Relaxed point defects in InSnClS2 (Pnma)

Each is one defect in a periodic cell, named by the atoms that it adds and removes. Nearby atoms may have rearranged, and its site needn't be the most stable one. Unless it was free, the lattice is the bulk crystal's, which may come from another functional.

Sn in place of one S atom (Cl12In12S23Sn13, charge -2), loosely relaxed in r2SCAN+rVV10:
60
Lattice="9.128 3.8989 0 0 11.6966 0 0 -3.8989 14.1312" pbc="T T T"
S 5.981 8.739 0.032
S 6.043 4.943 0.072
S 5.919 12.673 0.094
In 1.693 4.836 0.598
In 1.671 8.785 0.606
In 1.8 0.988 0.699
Cl 8.851 7.123 1.332
Cl 8.9 10.718 1.356
Cl 8.807 14.307 1.414
Sn 4.207 6.81 2.303
Sn 4.217 10.637 2.337
Sn 4.222 2.998 2.402
S 2.483 4.945 2.967
S 2.503 8.689 2.959
Sn 2.325 0.964 3.379
S 7.29 8.722 4.122
S 7.083 12.626 4.092
S 7.384 4.882 4.158
Sn 9.013 2.884 4.691
Sn 8.87 10.731 4.697
Sn 0.023 2.841 4.826
Cl 4.483 6.81 5.647
Cl 4.503 3.023 5.673
Cl 4.488 10.609 5.681
In 6.415 0.984 6.445
In 6.423 8.736 6.43
In 6.437 4.878 6.463
S 1.5 0.983 6.911
S 1.495 4.896 6.919
S 1.491 8.761 6.949
S 7.753 10.717 7.226
S 7.752 2.914 7.282
S 7.679 6.817 7.396
In 2.875 2.951 7.692
In 2.896 6.826 7.707
In 2.878 10.703 7.689
Cl 4.757 0.993 8.44
Cl 4.74 4.88 8.492
Cl 4.75 8.786 8.492
Sn 0.261 0.988 9.359
Sn 0.287 4.9 9.372
Sn 0.295 8.778 9.404
S 1.994 -0.948 10.011
S 1.98 2.935 10.004
S 2.014 6.831 10.035
S 6.506 2.944 11.063
S 6.423 6.843 11.135
S 6.463 10.715 11.157
Sn 4.792 0.994 11.836
Sn 4.74 4.876 11.807
Sn 4.716 8.788 11.828
Cl 0.161 1.053 12.578
Cl 0.101 4.841 12.624
Cl 0.15 -2.953 12.699
In 7.423 2.953 13.352
In 7.297 6.833 13.46
In 7.327 10.725 13.488
S 3.174 -0.905 13.94
S 3.12 6.748 13.929
S 3.054 2.921 13.976

Sn in place of one S atom (Cl12In12S23Sn13, charge -1, atomic moments summing to 0.6 μB), relaxed in r2SCAN+rVV10:
60
Lattice="9.128 3.8989 0 0 11.6966 0 0 -3.8989 14.1312" pbc="T T T"
S 6.024 4.931 0.099
S 5.959 8.762 0.081
S 5.915 12.674 0.118
In 1.683 4.849 0.587
In 1.659 8.765 0.591
In 1.773 1.007 0.738
Cl 8.844 7.103 1.378
Cl 8.915 10.726 1.368
Cl 8.822 14.324 1.422
Sn 4.253 6.772 2.262
Sn 4.142 10.636 2.307
Sn 4.237 3.049 2.352
S 2.554 8.679 2.938
S 2.5 4.95 2.953
Sn 2.398 1.032 3.446
S 7.281 4.858 4.1
S 7.234 8.757 4.098
S 7.138 12.617 4.107
Sn 8.954 2.878 4.692
Sn 8.955 6.793 4.728
Sn 8.917 10.72 4.719
Cl 4.479 6.811 5.634
Cl 4.515 2.999 5.671
Cl 4.502 10.625 5.685
In 6.401 4.859 6.436
In 6.385 8.751 6.434
In 6.43 0.97 6.463
S 1.513 0.979 6.929
S 1.501 4.872 6.909
S 1.486 8.764 6.944
S 7.778 2.926 7.233
S 7.764 6.809 7.215
S 7.771 10.695 7.217
In 2.895 2.941 7.693
In 2.886 6.818 7.687
In 2.882 10.705 7.693
Cl 4.786 0.982 8.451
Cl 4.782 4.904 8.481
Cl 4.773 8.751 8.491
Sn 0.296 0.986 9.382
Sn 0.307 4.875 9.378
Sn 0.308 8.777 9.417
S 2.017 -0.958 10.021
S 2.024 2.927 10.014
S 2.017 6.819 10.019
S 6.501 2.954 11.107
S 6.424 6.844 11.148
S 6.478 10.717 11.17
Sn 4.792 0.99 11.839
Sn 4.737 4.88 11.817
Sn 4.728 8.797 11.834
Cl 0.127 1.039 12.611
Cl 0.094 4.841 12.628
Cl 0.15 -2.946 12.758
In 7.393 2.954 13.406
In 7.293 6.841 13.471
In 7.324 10.721 13.503
S 3.148 -0.906 13.94
S 3.059 2.918 13.961
S 3.101 6.759 13.953

In in place of one Cl atom (Cl11In13S24Sn12, charge +2), loosely relaxed in r2SCAN+rVV10:
60
Lattice="9.128 3.8989 0 0 11.6966 0 0 -3.8989 14.1312" pbc="T T T"
S 6.21 8.786 0.141
S 6.058 4.812 0.184
S 6.105 12.698 0.183
In 1.885 0.956 0.643
In 1.982 4.883 0.613
In 1.902 8.777 0.64
Cl 0.003 3.035 1.334
Cl 0.03 6.718 1.318
Cl 9.069 14.632 1.447
Sn 4.418 2.883 2.443
Sn 4.37 10.72 2.396
Sn 4.419 6.865 2.45
S 2.639 0.965 2.994
S 2.72 4.875 2.965
S 2.637 8.774 2.996
S 7.015 4.871 4.081
S 7.024 8.781 4.14
S 7.044 12.652 4.12
Sn 8.734 2.925 4.727
Sn 8.724 6.819 4.728
Sn 8.751 10.715 4.777
Cl 4.261 2.895 5.654
Cl 4.247 6.829 5.693
Cl 4.276 10.722 5.671
In 6.15 0.965 6.441
In 6.095 4.873 6.39
In 6.136 8.789 6.463
S 1.303 0.981 6.842
S 1.27 4.858 6.97
S 1.274 8.796 6.963
S 7.516 2.945 7.188
S 7.521 6.803 7.189
S 7.551 10.728 7.241
In 2.673 -0.955 7.687
In 2.677 2.915 7.693
In 2.645 6.827 7.726
Cl 4.551 0.991 8.514
Cl 4.549 4.845 8.499
Cl 4.557 8.822 8.52
Sn 8.936 4.889 9.025
Sn 9.123 12.604 9.347
Sn 9.119 8.856 9.358
S 1.69 -0.928 10.001
S 1.665 2.884 9.994
S 1.757 6.831 10.036
S 6.607 2.885 11.236
S 6.706 6.807 11.201
S 6.57 10.753 11.207
In 1.832 0.97 11.84
Sn 5.001 0.961 11.909
Sn 4.933 4.906 11.893
Sn 4.907 8.733 11.872
Cl 0.28 4.916 12.74
Cl 0.241 -2.904 12.754
In 7.542 10.701 13.536
In 7.435 2.836 13.601
In 7.473 6.908 13.556
S 3.352 -1.05 14.049
S 3.394 3 14.046
S 3.274 6.82 14

In in place of one Cl atom (Cl11In13S24Sn12, charge -2), relaxed in r2SCAN+rVV10:
60
Lattice="9.128 3.8989 0 0 11.6966 0 0 -3.8989 14.1312" pbc="T T T"
S 6.217 4.886 0.002
In 1.903 4.838 0.696
In 1.859 8.728 0.791
In 1.817 0.958 0.853
Cl 9.082 14.577 1.517
Cl 0.004 7.129 1.604
Cl 9.083 6.438 1.672
Sn 4.626 6.826 2.21
Sn 4.623 10.698 2.22
Sn 4.547 2.861 2.316
S 2.91 4.874 2.965
S 2.975 8.771 3.026
S 2.931 0.901 3.089
S 7.117 8.779 4.114
S 7.075 12.678 4.15
S 7.037 4.869 4.183
Sn 8.794 6.793 4.712
Sn 8.8 10.747 4.707
Sn 8.762 2.931 4.798
Cl 4.306 2.895 5.708
Cl 4.31 6.863 5.695
Cl 4.332 10.714 5.684
In 6.168 0.957 6.468
In 6.192 4.887 6.518
In 6.201 8.81 6.455
S 1.293 0.973 6.91
S 1.276 4.884 6.924
S 1.281 8.837 6.968
S 7.554 6.854 7.244
S 7.587 10.74 7.241
S 7.552 2.91 7.258
In 2.652 6.851 7.646
In 2.64 2.925 7.694
In 2.681 -0.931 7.762
Cl 4.538 0.933 8.501
Cl 4.516 4.871 8.462
Cl 4.546 8.883 8.488
Sn 0.114 4.927 9.436
Sn 9.106 4.936 9.431
Sn 0.095 8.774 9.456
S 1.788 2.919 10.034
S 1.878 6.856 9.981
S 1.723 -0.9 10.094
S 6.221 6.866 10.84
S 6.095 2.857 10.905
S 6.499 10.731 11.075
Sn 4.74 0.881 11.893
Sn 4.699 4.892 11.909
Sn 4.794 8.804 11.871
In 0.333 0.858 12.606
Cl 0.431 5.099 12.639
Cl 0.407 -3.233 12.696
In 7.651 6.833 12.92
In 7.536 2.845 13.016
In 7.568 10.698 13.363
S 3.376 3.011 14.032
S 3.375 -1.15 14.124
S 6.265 4.907 14.051
S 3.218 6.82 14.105
S 6.315 8.655 14.081

In in place of one Cl atom (Cl11In13S24Sn12, charge -4), loosely relaxed in r2SCAN+rVV10:
60
Lattice="9.128 3.8989 0 0 11.6966 0 0 -3.8989 14.1312" pbc="T T T"
S 6.083 4.878 0.033
S 6.183 12.643 0.02
S 3.204 2.795 0.073
S 5.744 8.811 0.213
In 1.622 4.807 0.7
In 1.74 8.757 0.759
In 1.676 0.983 0.868
Cl 8.966 14.611 1.525
Cl 8.917 6.442 1.745
Cl 9.005 11.114 1.727
Sn 4.449 6.818 2.181
Sn 4.532 10.709 2.173
Sn 4.331 2.934 2.403
S 2.615 4.881 3.002
S 2.867 8.798 2.998
S 2.762 0.93 3.109
S 7.225 8.77 4.056
S 7.207 4.844 4.203
S 7.124 12.663 4.157
Sn 8.964 6.795 4.636
Sn 8.919 10.747 4.634
Sn 8.894 2.893 4.773
Cl 4.462 6.809 5.602
Cl 4.514 10.607 5.589
Cl 4.503 2.993 5.668
In 6.37 8.767 6.404
S 1.584 0.953 6.475
In 6.36 0.952 6.496
In 6.411 4.891 6.552
S 1.424 4.917 6.901
S 1.427 8.722 6.895
S 7.743 6.867 7.229
S 7.727 10.697 7.238
S 7.744 2.892 7.262
In 2.71 2.855 7.527
In 2.755 10.763 7.516
In 2.9 6.82 7.655
Cl 4.687 0.919 8.401
Cl 4.696 4.93 8.435
Cl 4.708 8.756 8.411
Sn 0.304 4.859 9.393
Sn 0.292 8.796 9.378
Sn 0.284 0.969 9.764
S 2.067 -0.994 9.888
S 2.085 2.918 9.911
S 1.988 6.843 9.969
S 5.89 2.932 11.025
S 5.992 6.809 11.037
S 6.442 10.741 11.081
Sn 4.627 0.888 11.92
Sn 4.684 8.837 11.923
Sn 4.409 4.894 11.997
In 0.17 0.923 12.566
Cl 0.297 -3.136 12.703
Cl 0.334 5.12 12.653
In 7.315 3.053 13.222
In 7.406 6.673 13.214
In 7.477 10.739 13.353
S 3.132 2.938 14.065
S 3.063 6.883 14.109

In in place of one Cl atom (Cl11In13S24Sn12, charge +1, atomic moments summing to 0.7 μB), relaxed in r2SCAN+rVV10:
60
Lattice="9.128 3.8989 0 0 11.6966 0 0 -3.8989 14.1312" pbc="T T T"
S 6.01 4.815 0.116
S 6.221 8.76 0.195
S 5.993 12.757 0.156
In 1.866 0.952 0.646
In 1.843 8.767 0.644
In 1.56 4.878 0.762
Cl 9.051 14.616 1.406
Cl 8.956 6.528 1.538
Cl 8.939 10.989 1.506
Sn 4.381 10.698 2.345
Sn 4.314 2.962 2.373
Sn 4.302 6.785 2.399
S 2.686 0.937 2.987
S 2.656 8.784 2.991
S 2.583 4.872 3.052
S 7.053 4.871 4.115
S 7.067 8.768 4.135
S 7.032 12.664 4.138
Sn 8.76 2.917 4.714
Sn 8.783 6.813 4.741
Sn 8.79 10.728 4.758
Cl 4.317 2.919 5.637
Cl 4.339 10.698 5.636
Cl 4.311 6.826 5.681
In 6.163 4.882 6.427
In 6.218 0.974 6.472
In 6.215 8.782 6.465
S 1.356 0.971 6.816
S 1.312 4.892 6.895
S 1.321 8.763 6.904
S 7.607 2.951 7.205
S 7.603 6.806 7.219
S 7.615 10.726 7.233
In 2.705 2.94 7.617
In 2.721 10.709 7.62
In 2.7 6.823 7.694
Cl 4.597 0.99 8.472
Cl 4.611 4.861 8.497
Cl 4.614 8.796 8.491
Sn 9.074 4.886 9.077
Sn 0.104 4.947 9.349
Sn 0.116 8.736 9.357
S 1.812 -0.953 9.941
S 1.786 2.924 9.932
S 1.87 6.835 10.025
S 6.578 10.721 11.166
S 6.689 2.936 11.254
S 6.625 6.818 11.262
Sn 5.014 0.988 11.814
In 1.819 1.001 11.936
Sn 4.925 4.869 11.941
Sn 4.826 8.774 11.853
Cl 0.243 -2.93 12.72
Cl 0.223 4.89 12.709
In 7.497 10.709 13.497
In 7.467 2.819 13.622
In 7.392 6.949 13.611
S 3.168 -0.959 14.048
S 3.225 6.802 13.98
S 3.204 2.912 14.063

In in place of one Cl atom (Cl11In13S24Sn12, charge -1, atomic moments summing to 0.6 μB), loosely relaxed in r2SCAN+rVV10:
60
Lattice="9.128 3.8989 0 0 11.6966 0 0 -3.8989 14.1312" pbc="T T T"
S 6.218 4.878 0.034
S 6.288 12.554 0.013
In 1.889 4.879 0.747
In 1.821 0.944 0.806
In 1.883 8.742 0.751
Cl 9.097 14.567 1.524
Cl 0.006 2.675 1.609
Cl 0.036 6.999 1.565
Sn 4.59 6.832 2.238
Sn 4.516 2.877 2.269
Sn 4.593 10.696 2.255
S 2.891 4.872 3
S 2.911 8.766 3.016
S 2.9 0.921 3.053
S 7.03 4.88 4.14
S 7.09 8.789 4.13
S 7.058 12.688 4.134
Sn 8.768 6.814 4.727
Sn 8.776 10.751 4.74
Sn 8.748 2.937 4.785
Cl 4.286 2.907 5.689
Cl 4.283 6.873 5.699
Cl 4.304 10.724 5.694
In 6.146 0.973 6.453
In 6.136 4.889 6.459
In 6.168 8.822 6.464
S 1.305 0.989 6.9
S 1.265 4.894 6.921
S 1.277 8.863 7.001
S 7.527 2.937 7.234
S 7.524 6.842 7.224
S 7.565 10.756 7.235
In 2.651 2.96 7.71
In 2.63 6.86 7.667
In 2.69 -0.92 7.795
Cl 4.536 0.956 8.509
Cl 4.52 4.879 8.475
Cl 4.552 8.88 8.518
Sn 9.052 4.964 9.225
Sn 0.08 4.946 9.424
Sn 0.068 8.771 9.469
S 1.725 2.909 10.019
S 1.858 6.854 10
S 1.672 -0.854 10.119
S 6.223 2.854 10.924
S 6.396 6.835 10.93
S 6.548 10.704 11.104
Sn 4.817 0.896 11.866
Sn 4.809 4.879 11.869
Sn 4.872 8.752 11.855
In 0.435 0.759 12.408
Cl 0.407 -3.281 12.709
Cl 0.404 5.038 12.674
In 7.614 2.816 13.113
In 7.723 6.792 13.126
In 7.558 10.682 13.417
S 3.333 2.961 14.02
S 3.272 -1.076 14.056
S 6.291 4.866 14.076
S 3.253 6.818 14.091

In in place of one Cl atom (Cl11In13S24Sn12, charge -3, atomic moments summing to 0.6 μB), loosely relaxed in r2SCAN+rVV10:
60
Lattice="9.128 3.8989 0 0 11.6966 0 0 -3.8989 14.1312" pbc="T T T"
S 3.156 2.831 0.039
S 6.092 4.879 0.021
S 6.145 12.653 0.026
S 5.9 8.782 0.095
In 1.569 4.839 0.745
In 1.751 8.764 0.758
In 1.701 0.966 0.852
Cl 8.982 14.607 1.509
Cl 8.934 6.429 1.728
Cl 8.985 11.117 1.69
Sn 4.422 6.791 2.227
Sn 4.522 10.711 2.215
Sn 4.338 2.945 2.36
S 2.618 4.884 3.017
S 2.853 8.791 3.01
S 2.8 0.918 3.097
S 7.226 8.769 4.062
S 7.196 4.843 4.196
S 7.118 12.669 4.158
Sn 8.907 10.748 4.643
Sn 8.948 6.792 4.656
Sn 8.89 2.89 4.768
Cl 4.465 6.827 5.622
Cl 4.495 10.627 5.607
Cl 4.488 2.97 5.668
In 6.359 8.769 6.409
In 6.35 0.952 6.499
In 6.403 4.885 6.543
S 1.523 0.953 6.612
S 1.438 4.914 6.902
S 1.434 8.739 6.916
S 7.736 6.863 7.234
S 7.724 10.698 7.232
S 7.738 2.891 7.264
In 2.732 2.87 7.554
In 2.77 10.759 7.574
In 2.894 6.828 7.667
Cl 4.674 0.914 8.422
Cl 4.697 4.918 8.445
Cl 4.697 8.788 8.433
Sn 0.289 4.884 9.376
Sn 0.27 8.773 9.382
Sn 0.205 0.996 9.676
S 1.982 -0.964 9.938
S 2.029 2.908 9.93
S 1.996 6.84 9.982
S 5.974 2.902 10.996
S 6.078 6.837 11.017
S 6.416 10.732 11.089
Sn 4.63 0.896 11.905
Sn 4.503 4.882 11.943
Sn 4.668 8.832 11.897
In 0.161 0.945 12.563
Cl 0.306 -3.178 12.695
Cl 0.311 5.096 12.658
In 7.387 2.953 13.172
In 7.411 6.77 13.203
In 7.474 10.729 13.351
S 3.147 2.944 14.068
S 3.105 6.861 14.099

In in place of one S atom (Cl12In13S23Sn12, charge +1), loosely relaxed in r2SCAN+rVV10:
60
Lattice="9.128 3.8989 0 0 11.6966 0 0 -3.8989 14.1312" pbc="T T T"
S 6.057 12.686 0.049
S 5.981 4.801 0.249
S 5.979 8.902 0.177
In 1.751 4.938 0.533
In 1.76 8.844 0.61
In 1.759 1.089 1.03
Cl 9.041 10.772 1.368
Cl 8.816 7.212 1.453
Cl 8.889 14.338 1.453
Sn 4.412 3.027 1.878
Sn 4.587 10.588 1.927
Sn 4.412 6.829 2.239
S 2.766 4.83 2.825
S 2.815 8.873 2.89
S 6.999 4.808 4.044
In 2.342 0.434 4.1
S 7.115 8.772 4.108
S 7.112 12.606 4.131
Sn 8.718 6.764 4.648
Sn 8.669 2.878 4.711
Sn 8.884 10.682 4.768
Cl 4.371 2.837 5.637
Cl 4.359 6.804 5.661
Cl 4.457 10.623 5.744
In 6.204 4.856 6.42
In 6.294 0.931 6.498
In 6.315 8.723 6.488
S 1.404 4.825 6.9
S 1.477 0.921 6.963
S 1.404 8.801 6.958
S 7.696 6.744 7.138
S 7.656 2.931 7.162
S 7.715 10.685 7.211
In 2.815 2.917 7.72
In 2.734 6.802 7.677
In 2.843 10.674 7.821
Cl 4.728 0.972 8.536
Cl 4.69 4.832 8.488
Cl 4.715 8.724 8.518
Sn 0.229 0.964 9.447
Sn 0.224 4.846 9.388
Sn 0.225 8.773 9.448
S 1.947 2.905 10.041
S 1.922 6.805 10.022
S 1.943 -0.974 10.118
S 6.487 6.822 11.116
S 6.5 10.79 11.158
S 6.494 2.966 11.311
Sn 4.803 8.8 11.792
Sn 4.741 0.963 11.876
Sn 4.738 4.943 11.86
Cl 0.117 1.076 12.638
Cl 0.195 4.897 12.617
Cl 0.087 -2.885 12.884
In 7.47 6.865 13.386
In 7.48 10.745 13.431
In 7.352 2.913 13.596
S 3.083 -0.889 13.771
S 3.114 6.894 13.929
S 3.161 2.997 13.97

In in place of one S atom (Cl12In13S23Sn12, charge +3), relaxed in r2SCAN+rVV10:
60
Lattice="9.128 3.8989 0 0 11.6966 0 0 -3.8989 14.1312" pbc="T T T"
S 6.076 12.669 0.113
S 5.931 4.755 0.235
S 5.953 8.893 0.247
In 1.6 0.963 0.496
In 1.772 4.916 0.64
In 1.792 8.756 0.643
Cl 9.054 10.733 1.426
Cl 9.011 14.737 1.427
Cl 8.939 6.731 1.451
Sn 4.572 3.088 2.136
Sn 4.556 10.582 2.161
Sn 4.403 6.827 2.329
S 2.759 4.816 2.934
S 2.756 8.843 2.944
S 6.953 4.829 4.017
S 7.168 8.79 4.029
In 2.017 0.965 4.1
S 7.266 12.656 4.064
Sn 8.641 6.773 4.622
Sn 8.702 2.952 4.7
Sn 9 10.704 4.772
Cl 4.426 2.84 5.589
Cl 4.406 6.841 5.63
Cl 4.477 10.753 5.601
In 6.34 0.953 6.419
In 6.22 4.874 6.415
In 6.327 8.771 6.415
S 1.602 0.969 6.826
S 1.455 4.817 6.867
S 1.45 8.828 6.853
S 7.701 2.96 7.113
S 7.714 6.782 7.081
S 7.74 10.704 7.153
In 2.751 6.825 7.615
In 2.905 2.945 7.72
In 2.92 10.688 7.715
Cl 4.752 8.795 8.448
Cl 4.782 0.995 8.489
Cl 4.731 4.852 8.478
Sn 0.269 4.867 9.334
Sn 0.249 8.8 9.313
Sn 0.274 0.974 9.411
S 1.983 -0.954 10.005
S 1.983 2.896 10.018
S 1.95 6.844 9.957
S 6.509 10.751 11.127
S 6.569 6.781 11.155
S 6.411 2.926 11.308
Sn 4.732 0.92 11.819
Sn 4.759 4.939 11.832
Sn 4.863 8.75 11.765
Cl 0.039 -2.883 12.646
Cl 0.21 4.925 12.723
Cl 0.095 0.909 12.784
In 7.42 10.706 13.418
In 7.47 6.838 13.458
In 7.242 2.93 13.632
S 3.179 2.928 14
S 3.064 -1.042 14.054
S 3.114 6.897 14.059

In in place of one S atom (Cl12In13S23Sn12, charge -1), relaxed in r2SCAN+rVV10:
60
Lattice="9.128 3.8989 0 0 11.6966 0 0 -3.8989 14.1312" pbc="T T T"
S 6.027 4.82 0.128
S 6.031 8.76 0.192
S 6.065 12.716 0.176
In 1.966 8.821 0.623
In 1.86 0.919 0.718
In 1.841 4.859 0.678
Cl 9.033 6.806 1.428
Cl 9.04 10.642 1.432
Cl 9.074 14.652 1.44
Sn 4.45 2.95 2.375
Sn 4.402 6.777 2.356
Sn 4.641 10.63 2.668
S 2.67 4.843 3.004
S 2.73 8.75 2.983
S 2.778 0.974 3.083
S 7.161 4.952 3.999
S 6.7 8.88 3.971
S 6.984 12.61 4.075
Sn 8.76 2.931 4.633
Sn 8.707 6.993 4.654
Sn 8.651 10.625 4.742
Cl 4.622 3.069 5.484
In 1.536 1.187 5.614
Cl 4.315 6.748 5.648
Cl 4.337 10.725 5.583
In 6.283 4.896 6.379
In 6.09 8.771 6.386
In 6.265 1.022 6.464
S 1.285 8.576 6.931
S 1.377 4.99 7.006
S 7.779 2.994 7.129
S 7.648 6.871 7.115
S 7.547 10.662 7.176
In 2.165 -0.814 7.481
In 2.626 2.807 7.638
In 2.824 6.819 7.844
Cl 4.831 1.057 8.507
Cl 4.717 4.862 8.491
Cl 4.634 8.675 8.494
Sn 0.126 8.669 9.348
Sn 0.188 4.898 9.351
Sn 0.06 0.972 9.871
S 1.748 -0.99 10.012
S 1.803 2.87 10.081
S 1.872 6.826 10.153
S 6.597 2.927 11.217
S 6.573 6.819 11.244
S 6.602 10.707 11.171
Sn 4.894 0.947 11.762
Sn 4.862 4.872 11.835
Sn 4.86 8.785 11.852
Cl 0.179 0.951 12.728
Cl 0.189 -2.921 12.762
Cl 0.219 4.854 12.798
In 7.502 10.718 13.491
In 7.394 2.887 13.573
In 7.403 6.84 13.596
S 3.216 6.865 13.934
S 3.157 -1.008 14.026
S 3.196 2.889 13.985

In in place of one S atom (Cl12In13S23Sn12, charge -3), loosely relaxed in r2SCAN+rVV10:
60
Lattice="9.128 3.8989 0 0 11.6966 0 0 -3.8989 14.1312" pbc="T T T"
S 6.007 4.88 0.118
S 5.998 12.687 0.137
S 6.049 8.774 0.155
In 1.826 0.962 0.63
In 1.821 8.788 0.627
In 1.784 4.868 0.655
Cl 9 6.717 1.412
Cl 8.992 10.847 1.413
Cl 9.015 14.626 1.4
Sn 4.385 2.923 2.348
Sn 4.389 6.815 2.333
Sn 4.478 10.712 2.435
S 2.673 0.97 2.973
S 2.655 4.862 2.971
S 2.695 8.775 2.953
S 6.952 8.814 3.889
S 7.27 4.89 4.002
S 7.082 12.623 4.022
Sn 8.705 10.653 4.698
Sn 8.968 2.992 4.766
Sn 8.933 6.793 4.769
Cl 4.412 10.659 5.429
Cl 4.546 3.03 5.457
Cl 4.301 6.754 5.581
In 6.143 8.789 6.226
In 6.275 4.849 6.324
In 6.253 0.977 6.356
In 1.084 1.039 6.699
S 1.379 4.931 7.023
S 1.316 8.637 6.968
S 7.677 2.917 7.145
S 7.552 6.883 7.084
S 7.581 10.656 7.11
In 2.643 -0.938 7.736
In 2.777 6.811 7.776
In 2.76 2.842 7.875
Cl 4.647 8.698 8.449
Cl 4.74 4.931 8.477
Cl 4.955 0.932 8.571
Sn 0.235 4.872 9.395
Sn 0.189 8.752 9.368
Sn 0.186 1.006 9.566
S 1.908 6.83 10.125
S 1.82 -1.026 10.16
S 1.862 2.979 10.272
S 6.536 2.941 11.19
S 6.485 6.853 11.205
S 6.517 10.722 11.176
Sn 4.818 0.99 11.742
Sn 4.806 4.876 11.839
Sn 4.777 8.8 11.809
Cl 0.161 -2.943 12.722
Cl 0.147 4.914 12.733
Cl 0.189 1 12.791
In 7.428 2.916 13.504
In 7.403 6.848 13.511
In 7.398 10.73 13.502
S 3.159 6.823 13.934
S 3.166 -0.981 13.981
S 3.181 2.928 13.995

In in place of one S atom (Cl12In13S23Sn12, charge +2, atomic moments summing to 0.7 μB), loosely relaxed in r2SCAN+rVV10:
60
Lattice="9.128 3.8989 0 0 11.6966 0 0 -3.8989 14.1312" pbc="T T T"
S 6.06 12.692 0.064
S 5.977 8.918 0.199
S 5.987 4.815 0.266
In 1.748 4.946 0.625
In 1.756 8.831 0.648
In 1.736 1.035 0.885
Cl 9.034 10.769 1.402
Cl 8.87 7.095 1.487
Cl 8.91 14.421 1.467
Sn 4.553 3.129 2.023
Sn 4.621 10.599 2.003
Sn 4.416 6.86 2.275
S 2.797 4.859 2.901
S 2.799 8.91 2.928
In 2.145 0.37 4.016
S 6.978 4.812 4.027
S 7.117 8.765 4.089
S 7.146 12.603 4.101
Sn 8.609 2.885 4.703
Sn 8.72 6.767 4.65
Sn 8.911 10.667 4.782
Cl 4.372 2.826 5.607
Cl 4.367 6.804 5.645
Cl 4.415 10.699 5.663
In 6.186 4.851 6.41
In 6.273 0.928 6.465
In 6.308 8.723 6.46
S 1.512 0.914 6.864
S 1.397 4.81 6.878
S 1.405 8.794 6.927
S 7.654 2.924 7.131
S 7.681 6.737 7.118
S 7.69 10.687 7.19
In 2.727 6.79 7.646
In 2.823 2.907 7.689
In 2.852 10.671 7.783
Cl 4.726 0.969 8.519
Cl 4.683 4.817 8.475
Cl 4.71 8.757 8.477
Sn 0.238 0.941 9.413
Sn 0.239 4.837 9.365
Sn 0.226 8.767 9.41
S 1.948 2.872 10.01
S 1.93 6.808 9.994
S 1.95 -0.981 10.08
S 6.512 6.821 11.124
S 6.516 10.803 11.165
S 6.446 2.948 11.322
Sn 4.829 8.805 11.775
Sn 4.747 0.96 11.898
Sn 4.748 4.952 11.857
Cl 0.117 1.015 12.695
Cl 0.206 4.911 12.654
Cl 0.094 -2.858 12.872
In 7.478 6.876 13.401
In 7.471 10.743 13.443
In 7.35 2.955 13.609
S 3.079 -0.946 13.961
S 3.15 2.988 14.002
S 3.108 6.915 13.992

In in place of one S atom (Cl12In13S23Sn12, charge -2, atomic moments summing to 0.5 μB), loosely relaxed in r2SCAN+rVV10:
60
Lattice="9.128 3.8989 0 0 11.6966 0 0 -3.8989 14.1312" pbc="T T T"
S 6.014 4.873 0.133
S 6.037 8.773 0.163
S 6.011 12.686 0.156
In 1.833 0.958 0.63
In 1.827 4.865 0.63
In 1.828 8.787 0.63
Cl 9.018 6.78 1.426
Cl 9.016 10.764 1.427
Cl 9.024 14.622 1.431
Sn 4.379 6.82 2.349
Sn 4.392 2.919 2.37
Sn 4.453 10.716 2.422
S 2.667 0.974 2.974
S 2.645 4.858 2.957
S 2.68 8.778 2.961
S 6.954 8.819 3.926
S 7.215 4.886 3.989
S 7.122 12.617 4.026
Sn 8.88 2.943 4.724
Sn 8.809 6.86 4.724
Sn 8.762 10.652 4.742
Cl 4.44 10.692 5.449
Cl 4.528 2.984 5.471
Cl 4.28 6.752 5.59
In 6.242 4.848 6.314
In 6.136 8.788 6.267
In 6.27 0.982 6.368
In 1.192 1.072 6.463
S 1.351 4.908 7.025
S 1.291 8.649 6.954
S 7.674 2.944 7.135
S 7.529 6.861 7.098
S 7.576 10.659 7.126
In 2.632 -0.943 7.718
In 2.727 6.806 7.75
In 2.766 2.86 7.9
Cl 4.604 8.739 8.436
Cl 4.701 4.891 8.468
Cl 4.953 0.957 8.568
Sn 0.196 4.877 9.404
Sn 0.155 8.758 9.368
Sn 0.248 1.018 9.526
S 1.876 6.835 10.1
S 1.804 -1.016 10.167
S 1.846 2.99 10.3
S 6.588 2.95 11.191
S 6.545 6.828 11.203
S 6.559 10.715 11.182
Sn 4.872 0.986 11.734
Sn 4.845 4.874 11.827
Sn 4.832 8.783 11.813
Cl 0.163 -2.945 12.75
Cl 0.179 0.988 12.795
Cl 0.158 4.909 12.762
In 7.416 2.913 13.532
In 7.402 6.844 13.54
In 7.41 10.728 13.521
S 3.176 -0.984 13.974
S 3.185 2.927 13.991
S 3.177 6.82 13.951
